Relaxed crystal structures

Y3MnAl3Ge2 (P-62m), relaxed in PBE:
{"group": "P-62m", "cell": {"a": 6.983, "c": 4.227}, "sites": [["Y", "3f", 0.4128, 0, 0], ["Al", "3g", 0.77, 0, 0.5], ["Mn", "1a", 0, 0, 0], ["Ge", "2d", "1/3", "2/3", 0.5]]}

Y3CrAl3Ge2 (P-62m), relaxed in PBE:
{"group": "P-62m", "cell": {"a": 6.982, "c": 4.269}, "sites": [["Y", "3f", 0.4144, 0, 0], ["Al", "3g", 0.766, 0, 0.5], ["Cr", "1a", 0, 0, 0], ["Ge", "2d", "1/3", "2/3", 0.5]]}

Th3MnAl3Ge2 (P-62m), relaxed in PBE:
{"group": "P-62m", "cell": {"a": 7.117, "c": 4.38}, "sites": [["Th", "3f", 0.3934, 0, 0], ["Al", "3g", 0.7806, 0, 0.5], ["Mn", "1a", 0, 0, 0], ["Ge", "2d", "1/3", "2/3", 0.5]]}

Y3Mg3MnGe2 (P-62m), relaxed in PBE:
{"group": "P-62m", "cell": {"a": 7.369, "c": 4.246}, "sites": [["Y", "3f", 0.416, 0, 0], ["Mg", "3g", 0.7521, 0, 0.5], ["Mn", "1a", 0, 0, 0], ["Ge", "2d", "1/3", "2/3", 0.5]]}

Li3Y3FeGe2 (P-62m), relaxed in PBE:
{"group": "P-62m", "cell": {"a": 7.157, "c": 4.175}, "sites": [["Y", "3f", 0.4145, 0, 0], ["Li", "3g", 0.753, 0, 0.5], ["Fe", "1a", 0, 0, 0], ["Ge", "2d", "1/3", "2/3", 0.5]]}
